Relaxed crystal structures

NH6AsO4 (I-42d), relaxed in r2SCAN:
{"group": "I-42d", "cell": {"a": 7.583, "c": 7.797}, "sites": [["N", "4a", 0, 0, 0], ["H", "8d", 0.3452, 0.25, 0.125], ["H", "16e", 0.0194, 0.6104, 0.3245], ["As", "4b", 0, 0, 0.5], ["O", "16e", 0.0916, 0.6604, 0.8718]]}

Be(OH)2 (P212121), relaxed in r2SCAN:
{"group": "P2_12_12_1", "cell": {"a": 4.474, "b": 4.601, "c": 7.172}, "sites": [["Be", "4a", 0.0586, 0.672, 0.626], ["O", "4a", 0.1352, 0.1578, 0.0678], ["O", "4a", 0.1216, 0.3477, 0.7105], ["H", "4a", 0.9845, 0.1492, 0.1661], ["H", "4a", 0.2978, 0.7947, 0.1232]]}

Be2(BO3)(OH)·H2O (P1), relaxed in r2SCAN:
{"group": "P1", "cell": {"a": 4.431, "b": 4.417, "c": 5.316, "alpha": 90.98, "beta": 91.67, "gamma": 119.82}, "sites": [["B", "1a", 0, 0, 0], ["O", "1a", 0.3092, 0.0003, 0.0022], ["O", "1a", -0.0008, 0.3092, -0.0052], ["O", "1a", 0.6918, 0.6915, 0.0025], ["Be", "1a", 0.3388, 0.6693, 0.1079], ["Be", "1a", 0.6591, 0.3295, 0.9028], ["O", "1a", 0.3618, 0.6773, 0.4099], ["O", "1a", 0.6388, 0.3233, 0.5907], ["H", "1a", 0.5261, 0.4549, 0.514], ["H", "1a", 0.5302, 0.0797, 0.5115], ["H", "1a", 0.133, 0.5683, 0.4799]]}

AlO(OH) (Pmn21), relaxed in r2SCAN:
{"group": "Pmn2_1", "cell": {"a": 2.832, "b": 4.226, "c": 4.714}, "sites": [["Al", "2a", 0, 0.2765, 0], ["O", "2a", 0, 0.4992, 0.3413], ["O", "2a", 0, 0.9991, 0.6454], ["H", "2a", 0, 0.1932, 0.5176]]}

B2O3NH3 (R3), relaxed in r2SCAN:
{"group": "R3", "cell": {"a": 4.503, "c": 12.812}, "sites": [["B", "3a", 0, 0, 0], ["B", "3a", "1/3", "2/3", 0.0296], ["N", "3a", "1/3", "2/3", 0.156], ["O", "9b", 0.2668, 0.9361, -0.0035], ["H", "9b", 0.541, 0.6734, 0.1909]]}

B2O3NH3 (P1), relaxed in r2SCAN:
{"group": "P1", "cell": {"a": 4.746, "b": 4.097, "c": 4.6, "alpha": 78.27, "beta": 90.33, "gamma": 124.43}, "sites": [["B", "1a", 0.6653, 0.9139, 0.0617], ["B", "1a", 0.2779, 0.1391, 0.1482], ["N", "1a", 0.1121, 0.7903, 0.455], ["O", "1a", 0.0119, 0.1251, -0.0178], ["O", "1a", 0.5028, 0.0992, -0.0327], ["O", "1a", 0.4811, 0.523, 0.2455], ["H", "1a", 0.1828, 0.5958, 0.4561], ["H", "1a", 0.1907, 0.9023, 0.6411], ["H", "1a", 0.8486, 0.6176, 0.4798]]}

BONH2 (P212121), relaxed in r2SCAN:
{"group": "P2_12_12_1", "cell": {"a": 4.342, "b": 4.137, "c": 6.842}, "sites": [["B", "4a", 0.0197, 0.7539, 0.6366], ["N", "4a", 0.1996, 0.0874, 0.022], ["O", "4a", 0.1503, 0.5047, 0.7615], ["H", "4a", 0.2737, 0.8765, 0.9609], ["H", "4a", 0.0472, 0.0115, 0.1274]]}

BONH2 (Cc), relaxed in r2SCAN:
{"group": "Cc", "cell": {"a": 5.82, "b": 6.121, "c": 4.361, "beta": 128.03}, "sites": [["B", "4a", 0.991, 0.1122, 0], ["N", "4a", 0.3278, 0.1775, 0.2248], ["O", "4a", 0.9196, 0.0781, 0.2567], ["H", "4a", 0.3483, 0.2129, 0.0118], ["H", "4a", 0.4585, 0.0449, 0.3655]]}

Sr2(NO3)(OH)3 (P-62m), relaxed in r2SCAN:
{"group": "P-62m", "cell": {"a": 6.597, "c": 3.555}, "sites": [["Sr", "2d", "1/3", "2/3", 0.5], ["N", "1b", 0, 0, 0.5], ["O", "3g", 0.1898, 0, 0.5], ["O", "3f", 0.5457, 0, 0], ["H", "3f", 0.6918, 0, 0]]}

HBO2 (Cc), relaxed in r2SCAN:
{"group": "Cc", "cell": {"a": 5.824, "b": 5.853, "c": 4.187, "beta": 127.91}, "sites": [["B", "4a", 0.991, 0.1152, 0], ["O", "4a", 0.3114, 0.1908, 0.204], ["O", "4a", 0.9461, 0.0937, 0.2909], ["H", "4a", 0.3427, 0.2075, -0.0022]]}

BONH2 (Pna21), relaxed in r2SCAN:
{"group": "Pna2_1", "cell": {"a": 4.724, "b": 6.057, "c": 4.308}, "sites": [["B", "4a", 0.0488, 0.1123, 0], ["O", "4a", 0.0442, 0.0797, 0.3291], ["N", "4a", 0.3644, 0.1773, 0.8907], ["H", "4a", 0.3482, 0.1981, 0.6552], ["H", "4a", 0.4842, 0.0387, 0.9151]]}

BONH2 (P1), relaxed in r2SCAN:
{"group": "P1", "cell": {"a": 4.583, "b": 4.358, "c": 4.869, "alpha": 77.8, "beta": 83.37, "gamma": 119.92}, "sites": [["B", "1a", 0.66, 0.9139, 0.0617], ["B", "1a", 0.298, 0.1989, 0.1394], ["N", "1a", 0.143, 0.9639, 0.4912], ["N", "1a", 0.0052, 0.2115, 1.0359], ["O", "1a", 0.4021, -0.0185, 1.0149], ["O", "1a", 0.594, 0.5597, 0.1199], ["H", "1a", 0.3082, 0.9141, 0.5867], ["H", "1a", 0.0829, 1.0967, 0.6162], ["H", "1a", 0.9223, 0.7115, 0.5245], ["H", "1a", 0.0226, 0.4552, 1.0243]]}

BONH2 (P21/c), relaxed in r2SCAN:
{"group": "P2_1/c", "cell": {"a": 7.413, "b": 8.783, "c": 8.633, "beta": 83.01}, "sites": [["B", "4e", 0.1655, 0.6578, 0.8827], ["B", "4e", 0.3266, 0.0558, 0.2455], ["B", "4e", 0.4809, 0.6906, 0.7548], ["O", "4e", 0.0172, 0.7181, 0.9745], ["O", "4e", 0.1823, 0.5033, 0.8628], ["O", "4e", 0.4904, 0.5352, 0.7277], ["N", "4e", 0.2384, 0.0352, 0.078], ["N", "4e", 0.304, 0.7538, 0.8074], ["N", "4e", 0.3589, 0.2209, 0.2697], ["H", "4e", 0.0602, 0.1371, 0.4734], ["H", "4e", 0.139, 0.1146, 0.0683], ["H", "4e", 0.3364, 0.0501, 0.9851], ["H", "4e", 0.1855, 0.9288, 0.0686], ["H", "4e", 0.2967, 0.8682, 0.8124], ["H", "4e", 0.2439, 0.2825, 0.2939]]}
